Relaxed structures from a DFT study of B substituting for Si at the coincidence interface of tetragonal MoSi2(110) with Si-terminated 3C-SiC(111)

They can include metastable forms and reference structures, such as a clean host or a free molecule. Learned potentials proposed many of the starting structures, and made any amorphous part.

A periodic cell (BC36Mo24Si83), relaxed in r2SCAN with the first 30 atoms held:
144
Lattice="9.0347 0 0 4.4959 7.8367 0 -0.4958 0.0552 24.0466" pbc="T T T"
Si 1.462 2.623 20.817
Si 4.448 2.596 20.824
Si 2.939 5.212 20.77
Si 4.48 7.847 20.835
Si 7.48 7.832 20.814
Si 10.461 7.825 20.773
Si 7.458 2.603 20.939
Si 5.952 5.205 20.933
Si 8.965 5.215 20.911
C 11.989 6.964 21.324
C 2.941 1.724 21.387
C 5.919 1.68 21.503
C 4.384 4.33 21.497
C 7.455 4.339 21.492
C 10.521 4.354 21.494
C 8.992 6.992 21.493
C 9.02 1.738 21.565
C 5.98 6.989 21.563
Si 11.907 6.914 23.203
Si 2.877 1.684 23.277
Si 9.576 2.962 23.502
Mo 2.838 4.301 23.549
Si 7.32 6.858 23.499
Mo 5.127 0.347 23.55
Mo 0.604 0.367 23.583
Si 7.329 1.659 23.645
Si 5.136 2.99 23.623
Si 5.071 5.556 23.643
Mo 7.377 4.29 23.733
Si 9.638 5.598 23.667
Si 2.21 0.962 1.702
Si 2.238 3.581 1.737
Si 4.487 7.513 1.711
Si 8.993 7.52 1.734
Si 6.729 0.941 1.771
Mo 4.476 2.275 1.782
Mo 9.002 2.278 1.814
Si 6.744 3.587 1.828
Si 4.438 4.891 1.769
Si 8.992 4.889 1.823
Mo 6.731 6.197 1.81
Mo 11.254 6.199 1.81
Mo 1.104 0.327 4.047
Mo 5.62 0.33 4.043
Si 3.363 1.637 4.007
Si 7.891 1.64 4.033
Si 5.596 2.929 4.024
Si 10.123 2.935 4.041
Mo 3.351 4.241 4.045
Si 5.615 5.56 4.024
Si 10.143 5.561 4.034
Si 7.855 6.856 4.022
Si 12.37 6.853 4.035
Mo 7.871 4.248 4.068
Si 2.219 0.986 6.28
Si 6.757 0.978 6.293
Mo 4.494 2.293 6.28
Mo 9.008 2.301 6.317
Si 2.236 3.61 6.325
Si 6.768 3.613 6.293
Si 4.463 4.897 6.283
Si 8.989 4.905 6.342
Mo 6.738 6.212 6.299
Mo 11.253 6.215 6.295
Si 4.479 7.533 6.293
Si 9.007 7.519 6.291
Si 5.683 2.82 8.444
Mo 1.1 0.343 8.545
Mo 5.633 0.335 8.52
Si 3.349 1.657 8.518
Mo 3.371 4.279 8.533
Si 5.578 5.693 8.469
Si 7.921 1.654 8.644
Si 10.117 2.954 8.622
Mo 7.869 4.27 8.611
Si 10.159 5.552 8.629
Si 7.878 6.887 8.559
Si 12.354 6.877 8.6
B 5.818 4.217 9.864
Mo 4.487 2.379 10.593
Si 2.288 0.969 10.754
Si 6.701 1.137 10.841
Si 2.237 3.6 10.816
Mo 6.721 6.244 10.775
Mo 11.252 6.246 10.78
Si 9.02 7.59 10.771
Mo 9.109 2.2 10.919
Si 8.978 4.851 10.94
Si 4.479 7.485 10.86
Si 4.408 4.92 11.094
Si 4.462 2.546 13.12
Si 7.526 2.56 13.204
Si 5.958 5.236 13.242
Si 7.394 7.717 13.2
Si 10.47 7.748 13.201
Si 1.388 2.593 13.251
Si 2.881 5.224 13.252
Si 8.927 5.155 13.266
Si 4.452 7.853 13.353
C 2.928 1.676 13.793
C 5.981 1.682 13.834
C 4.425 4.311 13.84
C 7.424 4.294 13.896
C 10.448 4.32 13.928
C 8.94 6.912 13.862
C 11.982 6.952 13.934
C 8.975 1.723 14.014
C 5.916 6.939 13.977
Si 2.939 1.699 15.719
Si 5.969 1.706 15.746
Si 4.442 4.325 15.756
Si 7.44 4.312 15.788
Si 10.457 4.322 15.797
Si 5.938 6.942 15.837
Si 8.947 6.931 15.765
Si 11.973 6.948 15.821
Si 8.973 1.724 15.86
C 4.448 0.843 16.374
C 1.457 0.851 16.445
C 2.939 3.439 16.384
C 5.942 3.446 16.422
C 4.438 6.058 16.442
C 7.451 6.054 16.436
C 10.454 6.068 16.413
C 7.463 0.85 16.453
C 8.95 3.47 16.465
Si 1.459 0.857 18.314
Si 4.455 0.851 18.272
Si 7.47 0.854 18.328
Si 2.944 3.456 18.278
Si 5.955 3.46 18.332
Si 4.445 6.073 18.321
Si 7.452 6.058 18.337
Si 10.455 6.073 18.297
Si 8.949 3.473 18.352
C 1.433 2.602 18.941
C 4.448 2.587 18.933
C 2.932 5.197 18.899
C 4.457 7.827 18.949
C 7.455 7.806 18.937
C 10.451 7.817 18.904
C 7.456 2.578 19.009
C 5.935 5.206 19
C 8.968 5.212 18.996

A slab (BC36Mo24Si83, net moment 8.6 μB), relaxed in r2SCAN with the first 30 atoms held:
144
Lattice="9.0347 0 0 4.4959 7.8367 0 0 0 34.61" pbc="T T F"
Si 11.976 5.209 14.015
Si 10.463 7.821 14.015
Si 9.02 0.008 14.079
Si 4.449 2.593 14.068
Si 10.499 2.619 14.06
Si 7.482 7.828 14.06
Si 7.46 2.6 14.18
Si 5.953 5.201 14.18
Si 8.967 5.21 14.155
C 2.943 1.721 14.632
C 11.991 6.961 14.568
C 5.921 1.676 14.744
C 4.386 4.327 14.744
C 7.457 4.336 14.736
C 10.523 4.35 14.737
C 8.995 6.988 14.737
C 9.022 1.736 14.808
C 5.981 6.987 14.808
Si 11.908 6.913 16.448
Si 2.877 1.683 16.521
Si 9.576 2.962 16.745
Si 7.32 6.857 16.745
Mo 5.128 0.347 16.794
Mo 0.604 0.366 16.828
Mo 2.838 4.3 16.794
Si 7.329 1.659 16.888
Si 5.136 2.991 16.867
Si 5.072 5.556 16.888
Si 9.637 5.598 16.912
Mo 7.377 4.289 16.978
Si 4.469 2.605 6.505
Si 7.475 2.604 6.509
Si 10.484 2.603 6.497
Si 5.964 5.213 6.509
Si 8.971 5.212 6.506
Si 11.987 5.213 6.515
Si 7.46 7.823 6.497
Si 10.472 7.828 6.515
Si 13.486 7.827 6.512
C 2.959 1.731 7.111
C 5.972 1.733 7.138
C 8.983 1.733 7.132
C 4.46 4.343 7.138
C 7.469 4.342 7.14
C 10.478 4.341 7.129
C 5.958 6.955 7.133
C 8.965 6.954 7.129
C 11.98 6.955 7.132
Si 2.958 1.73 9.01
Si 5.972 1.734 9.038
Si 8.982 1.734 9.032
Si 4.462 4.343 9.038
Si 7.467 4.341 9.04
Si 10.474 4.339 9.028
Si 5.959 6.953 9.032
Si 8.961 6.951 9.028
Si 11.979 6.955 9.033
C 4.46 0.86 9.647
C 2.951 3.466 9.647
C 10.469 6.08 9.649
C 1.459 0.862 9.651
C 7.481 0.861 9.663
C 5.968 3.473 9.685
C 8.97 3.472 9.678
C 4.455 6.086 9.663
C 7.46 6.078 9.678
Si 1.461 0.863 11.542
Si 4.463 0.858 11.535
Si 2.951 3.469 11.535
Si 10.466 6.078 11.539
Si 7.483 0.861 11.558
Si 5.969 3.474 11.591
Si 8.961 3.474 11.582
Si 4.456 6.087 11.558
Si 7.458 6.069 11.582
C 11.978 5.209 12.14
C 10.464 7.823 12.14
C 4.457 2.598 12.178
C 7.468 2.582 12.243
C 10.475 2.604 12.176
C 5.941 5.218 12.243
C 8.975 5.215 12.227
C 7.457 7.815 12.176
C 13.498 7.835 12.183
Si 1.71 1.008 18.996
Si 10.773 3.627 19.026
Si 8.492 7.567 19.026
Si 13.022 7.561 19.001
Si 6.227 0.988 19.063
Mo 3.975 2.32 19.079
Mo 8.5 2.324 19.108
Si 6.241 3.632 19.119
Si 3.939 4.936 19.06
Si 8.489 4.935 19.115
Mo 6.23 6.244 19.106
Mo 10.752 6.245 19.103
Mo 0.601 0.366 21.346
Mo 5.116 0.367 21.344
Si 2.864 1.677 21.313
Si 7.381 1.676 21.328
Si 5.089 2.965 21.332
Si 9.617 2.97 21.324
Mo 2.847 4.282 21.343
Si 5.111 5.598 21.314
Si 9.64 5.602 21.314
Si 7.347 6.896 21.322
Si 11.873 6.896 21.315
Mo 7.361 4.285 21.365
Si 1.715 1.027 23.585
Si 6.228 1.007 23.616
Mo 3.98 2.328 23.609
Mo 8.497 2.328 23.604
Si 6.243 3.638 23.619
Si 10.77 3.627 23.583
Si 3.973 4.933 23.586
Si 8.479 4.933 23.578
Mo 6.231 6.249 23.603
Mo 10.752 6.24 23.589
Si 8.498 7.563 23.582
Si 13.007 7.559 23.587
Si 9.736 5.511 25.749
Mo 0.58 0.374 25.844
Mo 5.105 0.351 25.844
Mo 2.864 4.282 25.843
Si 7.249 7.009 25.784
Si 2.876 1.691 25.931
Si 7.357 1.698 25.877
Si 5.1 2.945 25.893
Si 9.616 2.959 25.878
Mo 7.389 4.313 25.867
Si 5.119 5.595 25.894
Si 11.868 6.897 25.881
B 8.528 6.323 27.153
Mo 8.482 2.302 28.002
Mo 10.679 6.237 28.011
Mo 6.303 6.251 28.022
Si 6.218 1.016 28.137
Mo 3.963 2.34 28.083
Si 6.243 3.62 28.108
Si 10.748 3.635 28.122
Si 3.939 4.906 28.106
Si 13.016 7.575 28.144
Si 1.641 1.038 28.169
Si 8.424 4.755 28.437

A slab (BC36Mo24Si83, net moment 8.6 μB), relaxed in r2SCAN with the first 30 atoms held:
144
Lattice="9.0347 0 0 4.4959 7.8367 0 0 0 34.61" pbc="T T F"
Si 11.976 5.209 14.015
Si 10.463 7.821 14.015
Si 9.02 0.008 14.079
Si 4.449 2.593 14.068
Si 10.499 2.619 14.06
Si 7.482 7.828 14.06
Si 7.46 2.6 14.18
Si 5.953 5.201 14.18
Si 8.967 5.21 14.155
C 2.943 1.721 14.632
C 11.991 6.961 14.568
C 5.921 1.676 14.744
C 4.386 4.327 14.744
C 7.457 4.336 14.736
C 10.523 4.35 14.737
C 8.995 6.988 14.737
C 9.022 1.736 14.808
C 5.981 6.987 14.808
Si 11.908 6.913 16.448
Si 2.877 1.683 16.521
Si 9.576 2.962 16.745
Si 7.32 6.857 16.745
Mo 5.128 0.347 16.794
Mo 0.604 0.366 16.828
Mo 2.838 4.3 16.794
Si 7.329 1.659 16.888
Si 5.136 2.991 16.867
Si 5.072 5.556 16.888
Si 9.637 5.598 16.912
Mo 7.377 4.289 16.978
Si 4.469 2.605 6.505
Si 7.476 2.604 6.509
Si 10.484 2.603 6.497
Si 5.964 5.213 6.509
Si 8.971 5.212 6.506
Si 11.987 5.213 6.515
Si 7.46 7.823 6.497
Si 10.472 7.828 6.515
Si 13.486 7.827 6.512
C 2.959 1.731 7.111
C 5.972 1.733 7.138
C 8.983 1.733 7.132
C 4.46 4.343 7.138
C 7.469 4.342 7.14
C 10.478 4.34 7.128
C 5.958 6.954 7.132
C 8.965 6.954 7.128
C 11.98 6.955 7.132
Si 2.959 1.73 9.01
Si 5.973 1.734 9.038
Si 8.982 1.734 9.032
Si 4.462 4.343 9.038
Si 7.467 4.341 9.039
Si 10.474 4.339 9.028
Si 5.959 6.953 9.032
Si 8.961 6.951 9.028
Si 11.979 6.955 9.033
C 4.46 0.86 9.647
C 2.951 3.466 9.647
C 10.469 6.08 9.649
C 1.459 0.862 9.651
C 7.481 0.861 9.663
C 5.968 3.473 9.685
C 8.97 3.472 9.678
C 4.455 6.086 9.663
C 7.46 6.078 9.678
Si 1.461 0.863 11.542
Si 4.463 0.858 11.535
Si 2.951 3.469 11.535
Si 10.466 6.078 11.539
Si 7.483 0.861 11.558
Si 5.969 3.474 11.591
Si 8.961 3.473 11.582
Si 4.456 6.087 11.558
Si 7.458 6.069 11.582
C 11.978 5.209 12.14
C 10.464 7.822 12.14
C 4.457 2.598 12.178
C 7.468 2.582 12.242
C 10.475 2.604 12.176
C 5.941 5.218 12.242
C 8.975 5.215 12.226
C 7.457 7.815 12.176
C 13.499 7.835 12.183
Si 1.71 1.007 19
Si 10.773 3.625 19.029
Si 8.491 7.565 19.029
Si 13.023 7.559 19.007
Si 6.227 0.986 19.062
Mo 3.975 2.319 19.075
Mo 8.5 2.322 19.102
Si 6.239 3.63 19.122
Si 3.939 4.935 19.062
Si 8.491 4.934 19.117
Mo 6.23 6.242 19.102
Mo 10.752 6.244 19.1
Mo 0.601 0.364 21.337
Mo 5.113 0.365 21.338
Si 2.858 1.671 21.322
Si 7.383 1.673 21.322
Si 5.085 2.961 21.332
Si 9.62 2.965 21.328
Mo 2.846 4.278 21.338
Si 5.111 5.596 21.322
Si 9.637 5.598 21.317
Si 7.345 6.893 21.328
Si 11.869 6.891 21.324
Mo 7.362 4.28 21.357
Si 1.741 1.025 23.641
Si 6.233 1.011 23.586
Mo 3.968 2.315 23.611
Mo 8.497 2.324 23.587
Si 6.237 3.629 23.595
Si 10.761 3.625 23.59
Si 3.965 4.927 23.586
Si 8.488 4.932 23.593
Mo 6.23 6.238 23.587
Mo 10.748 6.241 23.59
Si 8.485 7.555 23.59
Si 13.013 7.553 23.573
Mo 0.569 0.346 25.804
Mo 5.093 0.378 25.83
Si 5.068 2.951 25.847
Mo 2.848 4.254 25.83
Mo 7.37 4.285 25.829
Si 7.387 1.686 25.858
B 3.048 1.782 25.922
Si 9.664 2.923 25.852
Si 5.124 5.592 25.858
Si 9.635 5.597 25.854
Si 11.863 6.887 25.86
Si 7.33 6.953 25.852
Si 1.805 1.062 27.835
Mo 3.979 2.321 27.978
Mo 8.526 2.313 28.017
Mo 10.748 6.242 28.012
Mo 6.235 6.269 28.017
Si 6.221 0.999 28.086
Si 6.284 3.656 28.073
Si 10.78 3.66 28.079
Si 3.948 4.923 28.086
Si 8.471 4.922 28.069
Si 8.525 7.554 28.079
Si 13.043 7.571 28.092

A slab (BC36Mo24Si83, net moment 8.6 μB), relaxed in r2SCAN with the first 30 atoms held:
144
Lattice="9.0347 0 0 4.4959 7.8367 0 0 0 34.61" pbc="T T F"
Si 11.976 5.209 14.015
Si 10.463 7.821 14.015
Si 9.02 0.008 14.079
Si 4.449 2.593 14.068
Si 10.499 2.619 14.06
Si 7.482 7.828 14.06
Si 7.46 2.6 14.18
Si 5.953 5.201 14.18
Si 8.967 5.21 14.155
C 2.943 1.721 14.632
C 11.991 6.961 14.568
C 5.921 1.676 14.744
C 4.386 4.327 14.744
C 7.457 4.336 14.736
C 10.523 4.35 14.737
C 8.995 6.988 14.737
C 9.022 1.736 14.808
C 5.981 6.987 14.808
Si 11.908 6.913 16.448
Si 2.877 1.683 16.521
Si 9.576 2.962 16.745
Si 7.32 6.857 16.745
Mo 5.128 0.347 16.794
Mo 0.604 0.366 16.828
Mo 2.838 4.3 16.794
Si 7.329 1.659 16.888
Si 5.136 2.991 16.867
Si 5.072 5.556 16.888
Si 9.637 5.598 16.912
Mo 7.377 4.289 16.978
Si 4.469 2.605 6.505
Si 7.476 2.604 6.509
Si 10.484 2.603 6.497
Si 5.964 5.213 6.509
Si 8.971 5.212 6.506
Si 11.987 5.212 6.515
Si 7.46 7.823 6.497
Si 10.472 7.828 6.515
Si 13.486 7.827 6.512
C 2.959 1.73 7.111
C 5.972 1.733 7.138
C 8.983 1.732 7.132
C 4.461 4.343 7.138
C 7.469 4.342 7.14
C 10.478 4.34 7.128
C 5.958 6.954 7.132
C 8.965 6.953 7.128
C 11.98 6.955 7.132
Si 2.959 1.73 9.01
Si 5.973 1.734 9.038
Si 8.982 1.734 9.032
Si 4.462 4.342 9.038
Si 7.467 4.341 9.039
Si 10.474 4.338 9.028
Si 5.959 6.953 9.032
Si 8.961 6.951 9.028
Si 11.979 6.955 9.033
C 4.46 0.86 9.647
C 2.951 3.466 9.647
C 10.469 6.08 9.649
C 1.459 0.862 9.651
C 7.481 0.86 9.663
C 5.968 3.473 9.685
C 8.97 3.472 9.678
C 4.455 6.086 9.663
C 7.46 6.077 9.678
Si 1.461 0.863 11.542
Si 4.463 0.858 11.535
Si 2.951 3.469 11.535
Si 10.466 6.078 11.539
Si 7.483 0.861 11.558
Si 5.969 3.474 11.591
Si 8.961 3.473 11.582
Si 4.456 6.087 11.558
Si 7.458 6.069 11.582
C 11.978 5.209 12.14
C 10.464 7.822 12.14
C 4.457 2.598 12.178
C 7.468 2.582 12.243
C 10.475 2.604 12.176
C 5.942 5.217 12.243
C 8.975 5.215 12.227
C 7.457 7.815 12.176
C 13.499 7.835 12.183
Si 1.71 1.007 18.998
Si 10.774 3.626 19.027
Si 8.492 7.565 19.028
Si 13.022 7.558 19.003
Si 6.227 0.985 19.063
Mo 3.976 2.319 19.075
Mo 8.501 2.322 19.104
Si 6.241 3.631 19.12
Si 3.939 4.936 19.064
Si 8.491 4.934 19.117
Mo 6.23 6.242 19.105
Mo 10.752 6.244 19.103
Mo 0.6 0.364 21.341
Mo 5.114 0.364 21.342
Si 2.861 1.673 21.312
Si 7.385 1.674 21.321
Si 5.088 2.963 21.323
Si 9.621 2.969 21.325
Mo 2.848 4.279 21.343
Si 5.113 5.596 21.326
Si 9.64 5.6 21.319
Si 7.347 6.891 21.327
Si 11.87 6.891 21.328
Mo 7.365 4.282 21.361
Si 1.72 1.01 23.587
Si 6.239 1.013 23.585
Mo 3.979 2.323 23.6
Mo 8.502 2.323 23.595
Si 6.24 3.633 23.595
Si 10.763 3.633 23.591
Si 3.969 4.931 23.594
Si 8.487 4.934 23.597
Mo 6.231 6.242 23.604
Mo 10.75 6.24 23.6
Si 8.489 7.55 23.591
Si 13.013 7.55 23.588
Mo 0.593 0.36 25.837
Mo 5.117 0.363 25.838
Mo 7.359 4.277 25.837
Si 2.866 1.669 25.87
Si 7.386 1.678 25.854
Si 5.091 2.968 25.87
Si 9.615 2.968 25.869
Mo 2.849 4.282 25.859
Si 5.124 5.6 25.891
Si 9.627 5.599 25.872
Si 7.349 6.889 25.898
Si 11.862 6.883 25.869
B 4.56 0.04 27.996
Mo 3.986 2.251 28.025
Mo 8.501 2.323 28.015
Mo 10.689 6.279 28.026
Si 1.68 1.012 28.098
Si 6.303 1.05 28.118
Si 10.778 3.642 28.127
Si 6.263 3.651 28.111
Si 3.977 4.936 28.117
Si 8.465 4.896 28.098
Mo 6.249 6.252 28.051
Si 13.035 7.559 28.11
